Relaxed structures from a DFT study of these cases:
- dicarbonyl(cyclopentadienyl)(ethyl)ruthenium adsorbed on TiN(111), with a full layer of O in the places of the next N, and H on one O in three
- the reaction O-H* + RuCpEt(CO)2 → O-RuEt(CO)2* + CpH (RuCpEt(CO)2 = dicarbonyl(cyclopentadienyl)(ethyl)ruthenium) on TiN(111), with a full layer of O in the places of the next N, and H on one O in three
- the reaction O-H* + RuCpEt(CO)2 → O-Ru(C5H5)(CO)2* + C2H6 (RuCpEt(CO)2 = dicarbonyl(cyclopentadienyl)(ethyl)ruthenium) on TiN(111), with a full layer of O in the places of the next N, and H on one O in three

They can include metastable forms and reference structures, such as a clean host or a free molecule. Learned potentials proposed many of the starting structures, and made any amorphous part.

A slab (C9H14N36O26RuTi48), relaxed in r2SCAN+rVV10 with the first 48 atoms held:
134
Lattice="10.3475 0 0 -5.1737 8.9612 0 0 0 32.5" pbc="T T F"
O 1.725 0 6
O 6.898 0 6
O -0.862 1.494 6
O 4.312 1.494 6
O 1.725 2.987 6
O 6.898 2.987 6
O -0.862 4.481 6
O 4.312 4.481 6
O -3.449 5.974 6
O 1.725 5.974 6
O -0.862 7.468 6
O 4.312 7.468 6
Ti 3.449 0 6.95
Ti 8.623 0 6.95
Ti 0.862 1.494 6.95
Ti 6.036 1.494 6.95
Ti -1.725 2.987 6.95
Ti 3.449 2.987 6.95
Ti 0.862 4.481 6.95
Ti 6.036 4.481 6.95
Ti -1.725 5.974 6.95
Ti 3.449 5.974 6.95
Ti -4.312 7.468 6.95
Ti 0.862 7.468 6.95
N 0 0 8.17
N 5.174 0 8.17
N 2.587 1.494 8.17
N 7.761 1.494 8.17
N 0 2.987 8.17
N 5.174 2.987 8.17
N -2.587 4.481 8.17
N 2.587 4.481 8.17
N 0 5.974 8.17
N 5.174 5.974 8.17
N -2.587 7.468 8.17
N 2.587 7.468 8.17
Ti 1.725 0 9.389
Ti 6.898 0 9.389
Ti -0.862 1.494 9.389
Ti 4.312 1.494 9.389
Ti 1.725 2.987 9.389
Ti 6.898 2.987 9.389
Ti -0.862 4.481 9.389
Ti 4.312 4.481 9.389
Ti -3.449 5.974 9.389
Ti 1.725 5.974 9.389
Ti -0.862 7.468 9.389
Ti 4.312 7.468 9.389
N 0.86 1.497 10.61
N 6.033 1.496 10.613
N -1.722 2.987 10.612
N 3.455 2.987 10.612
N 0.859 4.477 10.61
N 6.034 4.476 10.613
N -1.727 5.976 10.613
N 3.447 5.979 10.612
N -4.306 7.467 10.612
N 0.865 7.467 10.613
N -1.726 8.955 10.611
N 3.445 8.958 10.612
Ti 2.588 1.491 11.826
Ti 7.756 1.493 11.836
Ti -0.001 2.988 11.848
Ti 2.587 4.481 11.828
Ti 7.76 4.478 11.838
Ti -0.002 5.972 11.835
Ti 5.173 5.974 11.833
Ti 0 8.959 11.837
Ti 5.172 8.96 11.828
Ti 5.175 2.987 11.853
Ti -2.585 7.466 11.852
Ti 2.586 7.469 11.851
N -0.86 1.502 13.061
N 4.318 1.5 13.068
N 1.714 2.986 13.056
N 6.886 2.986 13.074
N -0.857 4.471 13.068
N 4.319 4.47 13.065
N -3.444 5.981 13.07
N 1.73 5.984 13.066
N -0.876 7.466 13.071
N 4.297 7.466 13.065
N -3.441 8.947 13.061
N 1.728 8.951 13.072
Ti 8.664 0.068 14.246
Ti 0.901 1.423 14.231
Ti 3.369 2.984 14.239
Ti 8.549 2.987 14.249
Ti 0.901 4.544 14.243
Ti 3.488 5.898 14.248
Ti 5.955 7.466 14.245
Ti 3.487 0.069 14.254
Ti 6.078 1.426 14.261
Ti 6.077 4.548 14.259
Ti -1.686 5.905 14.257
Ti 0.779 7.467 14.251
O -0.003 0.004 15.258
O 2.581 1.494 15.266
O 7.765 1.491 15.281
O -2.584 4.475 15.277
O 2.581 4.478 15.26
O 0.001 5.966 15.279
O 5.169 5.975 15.266
O -0.004 8.959 15.273
O 0.023 2.972 15.357
O 5.163 2.99 15.381
O -2.596 7.471 15.379
O 2.589 7.465 15.38
H 0.162 2.89 16.318
H 5.052 3.026 16.339
H -2.681 7.542 16.337
H 2.604 7.456 16.342
H -0.52 4.803 17.319
H 8.479 2.469 17.387
O 3.53 3.343 17.886
O -3.712 8.707 17.864
C 1.168 0.815 18.178
C -1.377 2.948 18.224
C 2.46 3.053 18.196
C -0.666 4.173 18.187
Ru 0.806 2.51 18.832
C -0.197 4.45 19.513
C -1.352 2.461 19.571
H 0.366 5.318 19.817
H 8.524 1.559 19.928
H 2.923 1.485 20.234
C -0.641 3.404 20.359
C 1.936 1.825 20.548
H -4.058 8.782 20.749
H 2.085 2.721 21.156
C 1.243 0.73 21.339
H -0.436 3.318 21.415
H 0.253 1.03 21.69
H 1.832 0.462 22.224

A slab (C9H14N36O26RuTi48), relaxed in r2SCAN+rVV10 with the first 48 atoms held:
134
Lattice="10.3475 0 0 -5.1737 8.9612 0 0 0 32.5" pbc="T T F"
O 1.725 0 6
O 6.898 0 6
O -0.862 1.494 6
O 4.312 1.494 6
O 1.725 2.987 6
O 6.898 2.987 6
O -0.862 4.481 6
O 4.312 4.481 6
O -3.449 5.974 6
O 1.725 5.974 6
O -0.862 7.468 6
O 4.312 7.468 6
Ti 3.449 0 6.95
Ti 8.623 0 6.95
Ti 0.862 1.494 6.95
Ti 6.036 1.494 6.95
Ti -1.725 2.987 6.95
Ti 3.449 2.987 6.95
Ti 0.862 4.481 6.95
Ti 6.036 4.481 6.95
Ti -1.725 5.974 6.95
Ti 3.449 5.974 6.95
Ti -4.312 7.468 6.95
Ti 0.862 7.468 6.95
N 0 0 8.17
N 5.174 0 8.17
N 2.587 1.494 8.17
N 7.761 1.494 8.17
N 0 2.987 8.17
N 5.174 2.987 8.17
N -2.587 4.481 8.17
N 2.587 4.481 8.17
N 0 5.974 8.17
N 5.174 5.974 8.17
N -2.587 7.468 8.17
N 2.587 7.468 8.17
Ti 1.725 0 9.389
Ti 6.898 0 9.389
Ti -0.862 1.494 9.389
Ti 4.312 1.494 9.389
Ti 1.725 2.987 9.389
Ti 6.898 2.987 9.389
Ti -0.862 4.481 9.389
Ti 4.312 4.481 9.389
Ti -3.449 5.974 9.389
Ti 1.725 5.974 9.389
Ti -0.862 7.468 9.389
Ti 4.312 7.468 9.389
N 0.86 1.496 10.614
N 6.035 1.495 10.613
N -1.72 2.985 10.612
N 3.453 2.986 10.611
N 0.858 4.476 10.611
N 6.033 4.477 10.61
N -1.727 5.979 10.612
N 3.446 5.978 10.612
N -4.307 7.469 10.612
N 0.866 7.468 10.613
N -1.726 8.958 10.613
N 3.448 8.957 10.614
Ti 2.586 1.492 11.836
Ti 7.76 1.49 11.836
Ti 5.174 2.986 11.848
Ti 2.584 4.478 11.828
Ti 7.761 4.478 11.828
Ti -0.002 5.974 11.833
Ti 5.172 5.976 11.827
Ti -5.174 8.959 11.838
Ti 0.001 8.96 11.838
Ti 0 2.986 11.851
Ti -2.587 7.47 11.853
Ti 2.586 7.469 11.853
N -0.858 1.5 13.071
N 4.316 1.5 13.068
N 1.71 2.985 13.067
N 6.886 2.984 13.062
N -0.856 4.468 13.065
N 4.316 4.471 13.057
N -3.443 5.986 13.061
N 1.728 5.984 13.066
N -0.874 7.467 13.07
N 4.298 7.469 13.068
N -3.442 8.949 13.072
N 1.73 8.95 13.074
Ti 6.071 1.428 14.25
Ti 3.371 2.987 14.242
Ti 8.54 2.987 14.245
Ti 0.906 4.549 14.249
Ti 6.075 4.548 14.233
Ti -1.684 5.903 14.246
Ti 3.49 5.905 14.24
Ti 3.487 0.065 14.258
Ti 8.659 0.068 14.262
Ti 0.902 1.42 14.251
Ti 0.781 7.468 14.257
Ti 5.955 7.465 14.252
O 5.173 0.004 15.277
O 2.591 1.496 15.279
O 7.757 1.496 15.281
O 2.588 4.475 15.261
O 7.755 4.475 15.259
O -0.002 5.967 15.267
O 5.173 5.966 15.266
O 5.173 8.957 15.274
O -0.002 2.988 15.38
O 5.172 3.012 15.357
O -2.589 7.456 15.379
O 2.586 7.455 15.381
H -0.005 3.003 16.342
H 5.172 3.172 16.318
H -2.612 7.346 16.338
H 2.608 7.342 16.339
H 3.857 1.63 17.322
H 6.552 1.629 17.394
O -3.102 5.876 17.865
O 3.101 5.875 17.889
C 4.474 1.819 18.191
C 5.891 1.816 18.23
C 3.886 5.091 18.2
C 6.466 5.087 18.179
Ru 5.18 3.928 18.836
C 3.998 2.088 19.515
C 6.298 2.082 19.578
H 2.964 2.142 19.817
H 7.314 2.125 19.937
H 5.016 6.273 20.238
C 5.124 2.227 20.363
C 5.211 5.246 20.552
H -2.989 5.524 20.755
H 4.359 4.932 21.16
C 6.504 5.188 21.345
H 5.093 2.448 21.419
H 6.732 4.181 21.7
H 6.445 5.837 22.228

A slab (C9H14N36O26RuTi48), relaxed in r2SCAN+rVV10 with the first 48 atoms held:
134
Lattice="10.3475 0 0 -5.1737 8.9612 0 0 0 32.5" pbc="T T F"
O 1.725 0 6
O 6.898 0 6
O -0.862 1.494 6
O 4.312 1.494 6
O 1.725 2.987 6
O 6.898 2.987 6
O -0.862 4.481 6
O 4.312 4.481 6
O -3.449 5.974 6
O 1.725 5.974 6
O -0.862 7.468 6
O 4.312 7.468 6
Ti 3.449 0 6.95
Ti 8.623 0 6.95
Ti 0.862 1.494 6.95
Ti 6.036 1.494 6.95
Ti -1.725 2.987 6.95
Ti 3.449 2.987 6.95
Ti 0.862 4.481 6.95
Ti 6.036 4.481 6.95
Ti -1.725 5.974 6.95
Ti 3.449 5.974 6.95
Ti -4.312 7.468 6.95
Ti 0.862 7.468 6.95
N 0 0 8.17
N 5.174 0 8.17
N 2.587 1.494 8.17
N 7.761 1.494 8.17
N 0 2.987 8.17
N 5.174 2.987 8.17
N -2.587 4.481 8.17
N 2.587 4.481 8.17
N 0 5.974 8.17
N 5.174 5.974 8.17
N -2.587 7.468 8.17
N 2.587 7.468 8.17
Ti 1.725 0 9.389
Ti 6.898 0 9.389
Ti -0.862 1.494 9.389
Ti 4.312 1.494 9.389
Ti 1.725 2.987 9.389
Ti 6.898 2.987 9.389
Ti -0.862 4.481 9.389
Ti 4.312 4.481 9.389
Ti -3.449 5.974 9.389
Ti 1.725 5.974 9.389
Ti -0.862 7.468 9.389
Ti 4.312 7.468 9.389
N 0.86 1.497 10.613
N 6.034 1.498 10.612
N -1.72 2.987 10.613
N 3.454 2.986 10.613
N 0.861 4.476 10.612
N 6.033 4.476 10.613
N -1.728 5.977 10.613
N 3.447 5.976 10.612
N -4.309 7.467 10.613
N 0.867 7.467 10.61
N -1.728 8.957 10.612
N 3.447 8.958 10.611
Ti 0 -0.001 11.836
Ti 2.584 1.492 11.835
Ti 7.761 1.493 11.834
Ti 2.588 4.477 11.835
Ti 7.759 4.479 11.834
Ti -0.001 5.972 11.828
Ti 5.172 5.971 11.836
Ti -2.59 7.468 11.848
Ti 2.589 7.468 11.849
Ti 0 8.96 11.829
Ti 0.001 2.988 11.851
Ti 5.174 2.986 11.852
N -0.857 1.503 13.07
N 4.315 1.502 13.067
N 1.713 2.986 13.07
N 6.886 2.986 13.069
N -0.857 4.468 13.066
N 4.318 4.468 13.071
N -3.444 5.981 13.068
N 1.73 5.982 13.062
N -0.877 7.467 13.062
N 4.298 7.467 13.066
N 1.731 8.95 13.061
N -3.444 8.951 13.068
Ti 3.489 0.069 14.25
Ti 8.656 0.063 14.25
Ti 6.076 1.421 14.244
Ti 0.903 4.55 14.247
Ti -1.685 5.901 14.248
Ti 3.483 5.909 14.248
Ti 0.787 7.467 14.241
Ti 5.957 7.466 14.242
Ti 0.902 1.425 14.253
Ti 3.368 2.989 14.256
Ti 8.541 2.983 14.253
Ti 6.075 4.546 14.255
O 2.587 1.489 15.271
O 7.76 1.489 15.269
O -2.587 4.481 15.269
O 2.586 4.482 15.274
O -0.001 5.979 15.253
O 5.172 5.973 15.272
O -0.003 8.952 15.255
O 5.172 8.96 15.273
O 0 2.997 15.386
O 5.177 2.973 15.388
O -2.588 7.465 15.382
O 2.579 7.465 15.374
H 5.211 2.88 16.347
H 0.006 3.068 16.347
H -2.58 7.455 16.344
H 2.516 7.466 16.35
H 4.417 5.866 17.429
H 4.705 8.513 17.356
O 5.952 0.887 17.949
O 0.44 5.3 18.067
C 4.48 7.932 18.241
C 1.146 6.167 18.335
C 4.327 6.524 18.282
C 1.365 8.909 18.261
Ru 2.341 7.467 18.917
C 4.048 6.147 19.636
C 4.295 8.434 19.572
H 9.538 0.506 19.876
H 3.895 5.142 19.997
H -0.005 7.516 20.326
C 4.049 7.326 20.424
C 1.033 7.639 20.636
H 6.083 0.843 20.804
H 1.284 6.778 21.262
C 1.192 8.938 21.406
H 3.852 7.375 21.483
H 7.391 0.14 21.745
H 0.552 8.941 22.297

A slab (C9H14N36O26RuTi48), relaxed in r2SCAN+rVV10 with the first 48 atoms held:
134
Lattice="10.3475 0 0 -5.1737 8.9612 0 0 0 32.5" pbc="T T F"
O 1.725 0 6
O 6.898 0 6
O -0.862 1.494 6
O 4.312 1.494 6
O 1.725 2.987 6
O 6.898 2.987 6
O -0.862 4.481 6
O 4.312 4.481 6
O -3.449 5.974 6
O 1.725 5.974 6
O -0.862 7.468 6
O 4.312 7.468 6
Ti 3.449 0 6.95
Ti 8.623 0 6.95
Ti 0.862 1.494 6.95
Ti 6.036 1.494 6.95
Ti -1.725 2.987 6.95
Ti 3.449 2.987 6.95
Ti 0.862 4.481 6.95
Ti 6.036 4.481 6.95
Ti -1.725 5.974 6.95
Ti 3.449 5.974 6.95
Ti -4.312 7.468 6.95
Ti 0.862 7.468 6.95
N 0 0 8.17
N 5.174 0 8.17
N 2.587 1.494 8.17
N 7.761 1.494 8.17
N 0 2.987 8.17
N 5.174 2.987 8.17
N -2.587 4.481 8.17
N 2.587 4.481 8.17
N 0 5.974 8.17
N 5.174 5.974 8.17
N -2.587 7.468 8.17
N 2.587 7.468 8.17
Ti 1.725 0 9.389
Ti 6.898 0 9.389
Ti -0.862 1.494 9.389
Ti 4.312 1.494 9.389
Ti 1.725 2.987 9.389
Ti 6.898 2.987 9.389
Ti -0.862 4.481 9.389
Ti 4.312 4.481 9.389
Ti -3.449 5.974 9.389
Ti 1.725 5.974 9.389
Ti -0.862 7.468 9.389
Ti 4.312 7.468 9.389
N 0.859 1.497 10.613
N 6.033 1.497 10.61
N -1.721 2.988 10.612
N 3.453 2.987 10.611
N 0.86 4.476 10.612
N 6.034 4.477 10.612
N -1.727 5.978 10.613
N 3.448 5.976 10.612
N -4.307 7.467 10.612
N 0.867 7.467 10.612
N -1.728 8.957 10.611
N 3.447 8.957 10.612
Ti 2.583 1.493 11.832
Ti 7.759 1.493 11.829
Ti 0 2.988 11.849
Ti 5.173 2.989 11.849
Ti -2.587 4.482 11.836
Ti 2.586 4.478 11.833
Ti -0.001 5.973 11.834
Ti 5.174 5.974 11.836
Ti 2.589 7.465 11.848
Ti -0.001 8.959 11.829
Ti 5.174 8.957 11.835
Ti -2.587 7.468 11.852
N -0.856 1.502 13.065
N 4.317 1.502 13.06
N 1.71 2.986 13.067
N 6.884 2.987 13.063
N -0.857 4.471 13.069
N 4.318 4.469 13.065
N -3.444 5.983 13.073
N 1.728 5.983 13.066
N -0.876 7.465 13.066
N 4.301 7.467 13.069
N -3.444 8.95 13.069
N 1.731 8.948 13.062
Ti 3.488 0.068 14.244
Ti 8.664 0.068 14.248
Ti 6.074 1.427 14.243
Ti 3.375 2.984 14.242
Ti 8.54 2.985 14.243
Ti 3.487 5.905 14.24
Ti 0.779 7.468 14.248
Ti 0.905 1.423 14.252
Ti 0.9 4.549 14.25
Ti 6.075 4.54 14.256
Ti -1.687 5.903 14.257
Ti 5.958 7.466 14.258
O 5.178 0.002 15.259
O 10.344 0 15.27
O 2.588 1.496 15.27
O 7.758 1.488 15.254
O 2.587 4.478 15.266
O 7.76 4.475 15.271
O 0.002 5.974 15.27
O 5.17 5.969 15.277
O -0.01 2.983 15.386
O 5.169 2.975 15.375
O -2.579 7.475 15.383
O 2.586 7.466 15.38
H 5.136 2.894 16.349
H -0.092 2.958 16.345
H 2.579 7.474 16.342
H -2.507 7.558 16.341
H 4.699 5.095 17.286
H 2.437 3.693 17.418
O -1.465 8.867 17.873
C 4.147 0.916 18.214
O 7.643 2.09 18.17
C 4.281 4.652 18.181
C 3.072 3.919 18.261
C 6.526 2.241 18.396
Ru 4.758 2.523 18.908
C 4.831 4.729 19.504
C 2.864 3.541 19.626
H 5.747 5.229 19.78
H 2.02 2.991 20.013
H 5.971 0.543 20.356
C 3.948 4.06 20.385
C 5.306 1.356 20.649
H 3.531 0.109 20.802
H 5.891 2.035 21.275
C 4.117 0.8 21.412
H 4.095 3.931 21.446
H 3.438 1.582 21.757
H 4.451 0.247 22.299

A slab (C9H14N36O26RuTi48), relaxed in r2SCAN+rVV10 with the first 48 atoms held:
134
Lattice="10.3475 0 0 -5.1737 8.9612 0 0 0 32.5" pbc="T T F"
O 1.725 0 6
O 6.898 0 6
O -0.862 1.494 6
O 4.312 1.494 6
O 1.725 2.987 6
O 6.898 2.987 6
O -0.862 4.481 6
O 4.312 4.481 6
O -3.449 5.974 6
O 1.725 5.974 6
O -0.862 7.468 6
O 4.312 7.468 6
Ti 3.449 0 6.95
Ti 8.623 0 6.95
Ti 0.862 1.494 6.95
Ti 6.036 1.494 6.95
Ti -1.725 2.987 6.95
Ti 3.449 2.987 6.95
Ti 0.862 4.481 6.95
Ti 6.036 4.481 6.95
Ti -1.725 5.974 6.95
Ti 3.449 5.974 6.95
Ti -4.312 7.468 6.95
Ti 0.862 7.468 6.95
N 0 0 8.17
N 5.174 0 8.17
N 2.587 1.494 8.17
N 7.761 1.494 8.17
N 0 2.987 8.17
N 5.174 2.987 8.17
N -2.587 4.481 8.17
N 2.587 4.481 8.17
N 0 5.974 8.17
N 5.174 5.974 8.17
N -2.587 7.468 8.17
N 2.587 7.468 8.17
Ti 1.725 0 9.389
Ti 6.898 0 9.389
Ti -0.862 1.494 9.389
Ti 4.312 1.494 9.389
Ti 1.725 2.987 9.389
Ti 6.898 2.987 9.389
Ti -0.862 4.481 9.389
Ti 4.312 4.481 9.389
Ti -3.449 5.974 9.389
Ti 1.725 5.974 9.389
Ti -0.862 7.468 9.389
Ti 4.312 7.468 9.389
N 0.859 1.497 10.612
N 6.034 1.495 10.612
N -1.722 2.986 10.613
N 3.453 2.987 10.61
N 0.858 4.477 10.611
N 6.035 4.476 10.611
N -1.726 5.977 10.613
N 3.446 5.979 10.612
N -4.306 7.469 10.612
N 0.866 7.466 10.613
N -1.725 8.956 10.611
N 3.446 8.958 10.613
Ti 0 -0.001 11.833
Ti 2.586 1.491 11.827
Ti 7.758 1.492 11.839
Ti 5.175 2.986 11.848
Ti 2.584 4.48 11.827
Ti 7.761 4.477 11.836
Ti -0.001 5.973 11.838
Ti 5.174 5.975 11.828
Ti 0.002 8.957 11.835
Ti -0.002 2.988 11.853
Ti -2.585 7.467 11.85
Ti 2.587 7.469 11.853
N -0.859 1.502 13.07
N 4.318 1.5 13.061
N 1.708 2.986 13.06
N 6.887 2.986 13.068
N -0.856 4.468 13.072
N 4.316 4.471 13.056
N -3.442 5.984 13.066
N 1.728 5.983 13.068
N -0.872 7.466 13.072
N 4.299 7.469 13.065
N -3.443 8.948 13.065
N 1.729 8.95 13.074
Ti 3.488 0.07 14.247
Ti 0.901 1.422 14.245
Ti 6.074 1.43 14.249
Ti 3.368 2.986 14.23
Ti 6.073 4.546 14.243
Ti 3.486 5.903 14.24
Ti 5.951 7.463 14.247
Ti 8.661 0.069 14.259
Ti 8.544 2.986 14.257
Ti 0.903 4.546 14.254
Ti -1.682 5.901 14.251
Ti 0.783 7.469 14.261
O 5.169 0.003 15.28
O 2.592 1.492 15.257
O 7.754 1.493 15.277
O 2.591 4.476 15.266
O 7.752 4.478 15.28
O 0 5.97 15.273
O 5.175 5.968 15.259
O -5.171 8.958 15.266
O 0.008 2.98 15.379
O 5.149 3.001 15.358
O -2.59 7.468 15.38
O 2.595 7.46 15.38
H 0.109 2.939 16.338
H 5.006 3.082 16.317
H 2.683 7.385 16.338
H -2.607 7.475 16.342
H 6.974 3.442 17.339
H 5.601 1.122 17.379
O 1.632 2.575 17.866
O 3.745 6.231 17.865
C 5.777 1.776 18.223
C 2.683 2.902 18.21
C 6.496 2.996 18.201
C 3.989 5.158 18.207
Ru 4.326 3.458 18.862
C 6.511 3.524 19.534
C 5.344 1.541 19.569
H 6.995 4.435 19.849
H 4.79 0.683 19.917
H 2.031 5.757 19.919
H 1.174 4.22 19.973
C 5.82 2.611 20.369
C 1.926 4.826 20.48
C 3.246 4.094 20.629
H 3.1 3.175 21.202
H 3.962 4.718 21.171
H 5.643 2.734 21.427
H 1.521 5.087 21.464

A slab (C9H14N36O26RuTi48), relaxed in r2SCAN+rVV10 with the first 48 atoms held:
134
Lattice="10.3475 0 0 -5.1737 8.9612 0 0 0 32.5" pbc="T T F"
O 1.725 0 6
O 6.898 0 6
O -0.862 1.494 6
O 4.312 1.494 6
O 1.725 2.987 6
O 6.898 2.987 6
O -0.862 4.481 6
O 4.312 4.481 6
O -3.449 5.974 6
O 1.725 5.974 6
O -0.862 7.468 6
O 4.312 7.468 6
Ti 3.449 0 6.95
Ti 8.623 0 6.95
Ti 0.862 1.494 6.95
Ti 6.036 1.494 6.95
Ti -1.725 2.987 6.95
Ti 3.449 2.987 6.95
Ti 0.862 4.481 6.95
Ti 6.036 4.481 6.95
Ti -1.725 5.974 6.95
Ti 3.449 5.974 6.95
Ti -4.312 7.468 6.95
Ti 0.862 7.468 6.95
N 0 0 8.17
N 5.174 0 8.17
N 2.587 1.494 8.17
N 7.761 1.494 8.17
N 0 2.987 8.17
N 5.174 2.987 8.17
N -2.587 4.481 8.17
N 2.587 4.481 8.17
N 0 5.974 8.17
N 5.174 5.974 8.17
N -2.587 7.468 8.17
N 2.587 7.468 8.17
Ti 1.725 0 9.389
Ti 6.898 0 9.389
Ti -0.862 1.494 9.389
Ti 4.312 1.494 9.389
Ti 1.725 2.987 9.389
Ti 6.898 2.987 9.389
Ti -0.862 4.481 9.389
Ti 4.312 4.481 9.389
Ti -3.449 5.974 9.389
Ti 1.725 5.974 9.389
Ti -0.862 7.468 9.389
Ti 4.312 7.468 9.389
N 0.861 1.498 10.612
N 6.032 1.496 10.612
N -1.72 2.987 10.611
N 3.453 2.987 10.613
N 0.86 4.478 10.612
N 6.034 4.475 10.613
N -1.727 5.979 10.613
N 3.446 5.977 10.611
N -4.306 7.467 10.612
N 0.865 7.467 10.612
N -1.727 8.957 10.613
N 3.447 8.957 10.61
Ti 2.587 1.493 11.836
Ti 7.758 1.493 11.828
Ti 0.002 2.989 11.849
Ti 5.173 2.986 11.849
Ti -2.585 4.48 11.832
Ti 2.586 4.479 11.834
Ti -0.002 5.974 11.838
Ti 5.172 5.972 11.83
Ti 2.585 7.467 11.847
Ti -5.172 8.96 11.829
Ti -0.002 8.959 11.836
Ti -2.586 7.468 11.853
N -0.855 1.506 13.061
N 4.315 1.499 13.072
N 1.712 2.985 13.069
N 6.884 2.987 13.064
N -0.857 4.472 13.069
N 4.317 4.466 13.066
N -3.443 5.982 13.067
N 1.729 5.983 13.066
N -0.875 7.467 13.074
N 4.3 7.466 13.058
N -3.442 8.95 13.069
N 1.728 8.949 13.062
Ti 8.661 0.063 14.229
Ti 6.075 1.422 14.246
Ti 8.541 2.989 14.244
Ti 0.9 4.546 14.247
Ti 3.489 5.908 14.24
Ti 5.955 7.467 14.245
Ti 3.488 0.063 14.264
Ti 0.901 1.42 14.252
Ti 3.368 2.984 14.25
Ti 6.074 4.551 14.251
Ti -1.684 5.906 14.261
Ti 0.787 7.466 14.252
O 7.758 1.496 15.247
O 2.583 1.492 15.271
O 2.588 4.48 15.271
O 7.757 4.475 15.268
O 0.005 5.972 15.274
O 5.168 5.971 15.262
O 0.005 8.959 15.279
O 5.168 8.958 15.26
O -0.005 2.982 15.383
O 5.177 2.983 15.384
O -2.601 7.462 15.387
O 2.603 7.475 15.374
H -0.025 2.966 16.346
H 5.204 2.973 16.346
H -2.72 7.44 16.346
H 2.694 7.509 16.339
H 8.595 0.42 17.128
H 2.285 5.439 17.216
H 0.754 7.633 17.521
H 7.361 2.395 18.023
O 6.075 7.213 17.967
H 6.357 0.95 18.11
C 8.501 0.576 18.2
C 2.046 5.927 18.152
C 1.234 7.079 18.316
C 5.01 7.345 18.391
H 9.401 1.116 18.505
C 7.268 1.411 18.501
Ru 3.334 7.584 19.151
C 2.447 5.479 19.45
H 7.129 1.576 19.572
H 3.063 4.619 19.661
C 1.141 7.363 19.708
H 0.576 8.164 20.158
C 1.885 6.36 20.404
C 4.131 8.471 20.556
O 9.791 0.07 21.436
H 2 6.291 21.475

A slab (C4H8N36O26RuTi48), relaxed in r2SCAN+rVV10 with the first 48 atoms held:
123
Lattice="10.3475 0 0 -5.1737 8.9612 0 0 0 32.5" pbc="T T F"
O 1.725 0 6
O 6.898 0 6
O -0.862 1.494 6
O 4.311 1.494 6
O 1.725 2.987 6
O 6.898 2.987 6
O -0.862 4.481 6
O 4.311 4.481 6
O -3.449 5.974 6
O 1.725 5.974 6
O -0.862 7.468 6
O 4.312 7.468 6
Ti 3.449 0 6.95
Ti 8.623 0 6.95
Ti 0.862 1.494 6.95
Ti 6.036 1.494 6.95
Ti -1.725 2.987 6.95
Ti 3.449 2.987 6.95
Ti 0.862 4.481 6.95
Ti 6.036 4.481 6.95
Ti -1.725 5.974 6.95
Ti 3.449 5.974 6.95
Ti -4.311 7.468 6.95
Ti 0.862 7.468 6.95
N 0 0 8.17
N 5.174 0 8.17
N 2.587 1.494 8.17
N 7.761 1.494 8.17
N 0 2.987 8.17
N 5.174 2.987 8.17
N -2.587 4.481 8.17
N 2.587 4.481 8.17
N 0 5.974 8.17
N 5.174 5.974 8.17
N -2.587 7.468 8.17
N 2.587 7.468 8.17
Ti 1.725 0 9.389
Ti 6.898 0 9.389
Ti -0.862 1.494 9.389
Ti 4.311 1.494 9.389
Ti 1.725 2.987 9.389
Ti 6.898 2.987 9.389
Ti -0.862 4.481 9.389
Ti 4.311 4.481 9.389
Ti -3.449 5.974 9.389
Ti 1.725 5.974 9.389
Ti -0.862 7.468 9.389
Ti 4.312 7.468 9.389
N 0.859 1.495 10.611
N 6.036 1.502 10.609
N -1.719 2.986 10.619
N 3.456 2.991 10.61
N 0.86 4.474 10.617
N 6.036 4.48 10.615
N -1.725 5.973 10.608
N 3.445 5.975 10.619
N 0.864 7.465 10.61
N 6.035 7.466 10.608
N -1.727 8.959 10.604
N 3.445 8.956 10.615
Ti 5.182 0.007 11.819
Ti 10.342 -0.001 11.834
Ti 2.586 1.507 11.82
Ti 7.753 1.492 11.841
Ti -2.58 4.482 11.838
Ti 0.002 5.968 11.836
Ti 5.172 5.981 11.834
Ti -2.594 7.458 11.836
Ti 2.57 7.466 11.848
Ti 0.012 2.97 11.855
Ti 5.177 2.993 11.852
Ti 2.586 4.469 11.85
N 4.322 1.516 13.047
N -0.863 7.44 13.03
N -3.469 8.95 13.031
N -0.86 1.507 13.071
N 1.709 2.987 13.078
N 6.884 2.984 13.073
N -0.864 4.483 13.082
N 4.315 4.463 13.075
N -3.443 5.985 13.072
N 1.734 5.981 13.073
N 4.311 7.465 13.076
N 1.734 8.948 13.07
Ti 3.461 0.003 14.113
Ti 0.903 1.429 14.24
Ti 6.074 4.545 14.249
Ti 0.785 7.469 14.239
Ti 8.678 0.064 14.256
Ti 6.067 1.416 14.253
Ti 3.367 2.967 14.262
Ti 8.54 2.992 14.255
Ti 0.889 4.559 14.262
Ti 3.49 5.899 14.254
Ti -1.73 5.973 14.321
Ti 6.029 7.462 14.306
O 2.612 1.408 15.341
O 7.754 1.489 15.262
O -2.583 4.485 15.268
O 2.586 4.47 15.267
O -0.009 5.987 15.274
O 5.172 5.978 15.263
O -2.56 7.546 15.337
O -5.171 8.955 15.26
O -0.054 8.954 15.281
O 0 2.98 15.389
O 5.175 2.984 15.388
O 2.582 7.465 15.383
H 2.58 7.452 16.346
H -0.011 2.986 16.352
H 5.206 3.028 16.352
Ru -1.807 8.951 16.882
H 5.977 7.123 17.275
H 0.971 0.714 17.386
C 4.092 1.308 17.898
C 1.596 0.061 18.004
C -1.092 7.68 17.991
C -4.232 7.671 18.207
O 4.574 2.181 18.481
O -0.622 6.89 18.681
H 5.123 7.798 18.659
H -3.652 7.039 18.883
H 1.763 0.551 18.965
